Relaxed surfaces of NbC (Fm-3m)

Miller indices refer to the conventional cell with roughly a = 4.5 Å. A slab's termination, or an adsorbate's site, needn't be the most stable one. Unless it was free, the lattice is the bulk crystal's, which may come from another functional.

A (100) slab (7 C and 7 Nb atoms), relaxed in r2SCAN+rVV10:
14
Lattice="3.1641 0 0 0 3.1641 0 0 0 28.204" pbc="T T F"
C 0 0 7.362
Nb 1.582 1.582 7.54
C 1.582 1.582 9.596
Nb 0 0 9.699
Nb 1.582 1.582 11.843
C 0 0 11.895
Nb 0 0 14.102
C 1.582 1.582 14.102
C 0 0 16.309
Nb 1.582 1.582 16.361
Nb 0 0 18.505
C 1.582 1.582 18.608
Nb 1.582 1.582 20.664
C 0 0 20.842
